Relaxed structures: P-43m Cu3VS4(110) on F-43m InSb(110)

3 cells of Cu3VS4(110) on 4 of InSb(110), with [1-11] along [1-10]; the film is strained by −0.2% and −0.2% in the plane and +0.3% along its normal. The learned potential PET-MAD placed the film on the substrate, for up to three pairs of terminations. DFT then relaxed up to 6 Å on each side of the interface, with the rest of the substrate held and the rest of the film rigid, and the same atoms of each slab alone.

The interface (54 Cu, 40 In, 72 S, 40 Sb and 18 V atoms), relaxed in r2SCAN+rVV10:
224
Lattice="9.2313 0 0 0 13.055 0 0 0 60.48" pbc="T T F"
Sb 0 5.098 7.59
Sb 4.616 5.098 7.59
Sb 0 11.625 7.59
Sb 4.616 11.625 7.59
In 2.305 3.734 8.408
In 6.92 3.734 8.408
In 2.305 10.262 8.408
In 6.92 10.262 8.408
In 0.006 6.472 10.091
In 4.622 6.472 10.091
In 0.006 13 10.091
In 4.622 13 10.091
Sb 2.314 1.583 10.186
Sb 6.93 1.583 10.186
Sb 2.314 8.11 10.186
Sb 6.93 8.11 10.186
In 2.308 3.264 12.46
In 6.923 3.264 12.46
Sb 0 4.896 12.46
Sb 4.616 4.896 12.46
In 2.308 9.791 12.46
In 6.923 9.791 12.46
Sb 0 11.423 12.46
Sb 4.616 11.423 12.46
In 0 0 14.768
In 4.616 0 14.768
Sb 2.308 1.632 14.768
Sb 6.923 1.632 14.768
In 0 6.528 14.768
In 4.616 6.528 14.768
Sb 2.308 8.159 14.768
Sb 6.923 8.159 14.768
In 2.308 3.264 17.076
In 6.923 3.264 17.076
Sb 0 4.896 17.076
Sb 4.616 4.896 17.076
In 2.308 9.791 17.076
In 6.923 9.791 17.076
Sb 0 11.423 17.076
Sb 4.616 11.423 17.076
In 0 0 19.383
In 4.616 0 19.383
Sb 2.308 1.632 19.383
Sb 6.923 1.632 19.383
In 0 6.528 19.383
In 4.616 6.528 19.383
Sb 2.308 8.159 19.383
Sb 6.923 8.159 19.383
In 2.308 3.264 21.691
In 6.923 3.264 21.691
Sb 0 4.896 21.691
Sb 4.616 4.896 21.691
In 2.308 9.791 21.691
In 6.923 9.791 21.691
Sb 0 11.423 21.691
Sb 4.616 11.423 21.691
In 0 0 23.999
In 4.616 0 23.999
Sb 2.308 1.632 23.999
Sb 6.923 1.632 23.999
In 0 6.528 23.999
In 4.616 6.528 23.999
Sb 2.308 8.159 23.999
Sb 6.923 8.159 23.999
In 2.466 3.368 26.242
Sb 4.774 11.197 26.209
Sb 9.043 11.215 26.205
Sb 0.023 4.868 26.274
In 2.272 9.824 26.324
In 6.881 3.229 26.383
Sb 4.718 5.056 26.438
In 7.026 9.198 26.619
In 4.53 0.255 27.964
Sb 8.887 7.033 28.108
In 5.017 7.518 28.057
In 9.029 0.097 28.191
Sb 2.118 1.707 28.437
Sb 2.236 8.222 28.657
Sb 6.87 1.817 28.901
In 0.154 3.84 29.815
Cu 4.541 1.785 30.113
Cu 7.776 6.187 30.258
S 1.004 12.032 30.299
S 3.707 3.859 30.439
S 6.641 8.167 30.392
Cu 1.438 9.863 30.356
S 3.935 0.606 31.975
S 6.954 4.971 31.996
S 7.1 11.422 32.036
Cu 1.658 0.344 32.056
V 3.089 2.656 32.136
V 6.067 7.015 32.145
V 0.018 11.241 32.123
S 0.891 2.522 32.171
Cu 4.641 4.807 32.236
S 3.917 6.945 32.174
Cu 7.547 9.226 32.225
S 0.607 9.108 32.254
S 0.781 12.328 33.888
Cu 4.646 1.481 33.972
Cu 1.534 3.642 34.046
S 3.82 3.605 33.989
Cu 7.701 5.873 33.974
S 6.831 7.989 33.976
Cu 7.725 12.397 33.987
S 6.909 1.46 34.101
S 0.739 5.786 34.101
Cu 4.561 7.991 34.06
S 3.779 10.13 34.115
Cu 1.5 10.182 34.057
S 3.953 0.404 35.874
V 6.157 0.407 35.891
Cu 7.666 2.598 35.915
S 0.709 2.674 35.923
S 7.01 4.779 35.876
V 9.213 4.759 35.902
Cu 1.512 6.929 35.91
S 3.779 7.014 35.938
S 0.839 9.101 35.933
V 3.049 9.101 35.922
Cu 4.615 11.277 35.897
S 6.899 11.387 35.881
S 6.871 1.444 37.706
S 0.717 5.796 37.706
S 3.794 10.148 37.706
Cu 4.597 1.494 37.796
Cu 1.52 3.665 37.794
Cu 7.674 5.845 37.796
Cu 4.597 8.016 37.794
Cu 1.52 10.197 37.796
Cu 7.675 12.368 37.794
S 3.795 3.623 37.887
S 6.872 7.975 37.887
S 0.718 12.327 37.887
Cu 1.519 0.41 39.692
S 3.795 0.506 39.688
S 0.853 2.587 39.69
V 3.061 2.586 39.69
Cu 4.596 4.762 39.692
S 6.872 4.858 39.688
S 3.93 6.938 39.69
V 6.138 6.937 39.69
Cu 7.673 9.113 39.692
S 0.718 9.21 39.688
S 7.007 11.29 39.69
V 9.215 11.289 39.69
S 3.794 3.62 41.495
S 6.871 7.972 41.495
S 0.717 12.324 41.495
Cu 4.597 1.489 41.582
Cu 1.52 3.669 41.584
Cu 7.675 5.84 41.582
Cu 4.597 8.021 41.584
Cu 1.52 10.192 41.582
Cu 7.674 12.373 41.584
S 6.872 1.447 41.676
S 0.718 5.799 41.676
S 3.795 10.151 41.676
S 3.93 0.411 43.479
V 6.138 0.41 43.479
Cu 7.673 2.586 43.481
S 0.718 2.682 43.477
S 7.007 4.763 43.479
V 9.215 4.761 43.479
Cu 1.519 6.938 43.481
S 3.795 7.034 43.477
S 0.853 9.114 43.479
V 3.061 9.113 43.479
Cu 4.596 11.289 43.481
S 6.872 11.386 43.477
S 6.871 1.444 45.284
S 0.717 5.796 45.284
S 3.794 10.148 45.284
Cu 4.597 1.494 45.373
Cu 1.52 3.665 45.371
Cu 7.674 5.845 45.373
Cu 4.597 8.016 45.371
Cu 1.52 10.197 45.373
Cu 7.675 12.368 45.371
S 3.795 3.623 45.465
S 6.872 7.975 45.465
S 0.718 12.327 45.465
Cu 1.519 0.41 47.27
S 3.795 0.506 47.266
S 0.853 2.587 47.268
V 3.061 2.586 47.268
Cu 4.596 4.762 47.27
S 6.872 4.858 47.266
S 3.93 6.938 47.268
V 6.138 6.937 47.268
Cu 7.673 9.113 47.27
S 0.718 9.21 47.266
S 7.007 11.29 47.268
V 9.215 11.289 47.268
S 3.792 3.62 49.069
Cu 1.514 3.702 49.149
S 6.869 7.972 49.069
Cu 4.592 8.054 49.149
S 0.715 12.323 49.069
Cu 7.669 12.405 49.149
Cu 4.561 1.463 49.185
Cu 7.638 5.815 49.185
Cu 1.483 10.167 49.185
S 6.84 1.464 49.279
S 0.686 5.816 49.279
S 3.763 10.167 49.279
S 0.747 2.623 51.001
S 3.824 6.975 51.001
S 6.901 11.326 51.001
S 3.973 0.413 51.115
V 6.117 0.418 51.086
Cu 7.693 2.569 51.084
S 7.05 4.765 51.115
V 9.194 4.769 51.086
Cu 1.538 6.921 51.084
S 0.896 9.116 51.115
V 3.04 9.121 51.086
Cu 4.615 11.272 51.084
Cu 1.734 3.812 52.532
Cu 4.811 8.164 52.532
Cu 7.888 12.516 52.532
S 6.957 1.392 52.896
S 0.803 5.744 52.896
S 3.88 10.096 52.896

The strained slab of P-43m Cu3VS4(110) alone (54 Cu, 72 S and 18 V atoms), relaxed in r2SCAN+rVV10:
144
Lattice="9.2313 0 0 0 13.055 0 0 0 35.84" pbc="T T F"
S 3.897 3.541 6.627
S 6.974 7.893 6.627
S 0.82 12.244 6.627
Cu 4.724 1.559 6.899
Cu 7.801 5.911 6.899
Cu 1.647 10.263 6.899
Cu 1.543 0.367 8.434
S 0.904 2.551 8.389
V 3.059 2.56 8.436
Cu 4.62 4.719 8.434
S 3.981 6.903 8.389
V 6.137 6.912 8.436
Cu 7.697 9.071 8.434
S 7.058 11.254 8.389
V 9.214 11.264 8.436
S 3.836 0.424 8.524
S 6.913 4.776 8.524
S 0.759 9.128 8.524
S 3.772 3.613 10.245
S 6.85 7.965 10.245
S 0.695 12.317 10.245
Cu 1.487 3.61 10.31
Cu 4.564 7.961 10.31
Cu 7.641 12.313 10.31
S 6.868 1.411 10.439
Cu 4.589 1.502 10.381
S 0.714 5.762 10.439
Cu 7.666 5.854 10.381
S 3.791 10.114 10.439
Cu 1.512 10.206 10.381
S 3.929 0.377 12.246
V 6.138 0.369 12.239
Cu 7.674 2.548 12.239
S 0.718 2.643 12.234
S 7.006 4.728 12.246
V 9.216 4.721 12.239
Cu 1.52 6.899 12.239
S 3.795 6.994 12.234
S 0.852 9.08 12.246
V 3.061 9.073 12.239
Cu 4.597 11.251 12.239
S 6.872 11.346 12.234
S 6.872 1.409 14.041
S 0.718 5.76 14.041
S 3.795 10.112 14.041
Cu 4.598 1.458 14.13
Cu 1.521 3.629 14.128
Cu 7.675 5.809 14.13
Cu 4.598 7.981 14.128
Cu 1.52 10.161 14.13
Cu 7.675 12.332 14.128
S 3.796 3.587 14.222
S 6.873 7.939 14.222
S 0.719 12.291 14.222
Cu 1.519 0.374 16.026
S 3.796 0.47 16.023
V 3.062 2.55 16.025
S 0.854 2.551 16.025
Cu 4.596 4.726 16.026
S 6.873 4.822 16.023
S 3.931 6.903 16.025
V 6.139 6.902 16.025
Cu 7.674 9.078 16.026
S 0.719 9.174 16.023
S 7.008 11.254 16.025
V 9.216 11.253 16.025
S 3.795 3.585 17.83
S 6.872 7.936 17.83
S 0.718 12.288 17.83
Cu 4.598 1.453 17.917
Cu 1.52 3.634 17.919
Cu 7.675 5.805 17.917
Cu 4.598 7.985 17.919
Cu 1.521 10.156 17.917
Cu 7.675 12.337 17.919
S 6.873 1.412 18.011
S 0.719 5.763 18.011
S 3.796 10.115 18.011
S 3.931 0.375 19.814
V 6.139 0.374 19.814
S 0.719 2.646 19.811
Cu 7.674 2.55 19.815
S 7.008 4.727 19.814
V 9.216 4.726 19.814
Cu 1.519 6.902 19.815
S 3.796 6.998 19.811
S 0.854 9.079 19.814
V 3.062 9.077 19.814
Cu 4.596 11.253 19.815
S 6.873 11.35 19.811
S 6.872 1.409 21.619
S 0.718 5.76 21.619
S 3.795 10.112 21.619
Cu 4.598 1.458 21.708
Cu 1.521 3.629 21.706
Cu 7.675 5.809 21.708
Cu 4.598 7.981 21.706
Cu 1.52 10.161 21.708
Cu 7.675 12.332 21.706
S 3.796 3.587 21.799
S 6.873 7.939 21.799
S 0.719 12.291 21.799
Cu 1.519 0.374 23.604
S 3.796 0.47 23.6
V 3.062 2.55 23.602
S 0.854 2.551 23.603
Cu 4.596 4.726 23.604
S 6.873 4.822 23.6
S 3.931 6.903 23.603
V 6.139 6.902 23.602
Cu 7.674 9.078 23.604
S 0.719 9.174 23.6
S 7.008 11.254 23.603
V 9.216 11.253 23.602
S 3.793 3.584 25.404
S 6.87 7.936 25.404
S 0.716 12.288 25.404
Cu 4.561 1.427 25.519
Cu 1.515 3.666 25.484
Cu 7.638 5.779 25.519
Cu 4.592 8.018 25.484
Cu 1.484 10.131 25.519
Cu 7.669 12.37 25.484
S 6.841 1.428 25.614
S 0.686 5.78 25.614
S 3.764 10.132 25.614
S 0.747 2.587 27.335
S 3.825 6.939 27.335
S 6.902 11.291 27.335
S 3.974 0.377 27.45
V 6.118 0.382 27.421
Cu 7.693 2.533 27.418
S 7.051 4.729 27.45
V 9.195 4.734 27.421
Cu 1.539 6.885 27.418
S 0.896 9.081 27.45
V 3.041 9.085 27.421
Cu 4.616 11.236 27.418
Cu 1.734 3.776 28.866
Cu 4.811 8.128 28.866
Cu 7.888 12.48 28.866
S 6.958 1.357 29.23
S 0.804 5.708 29.23
S 3.881 10.06 29.23
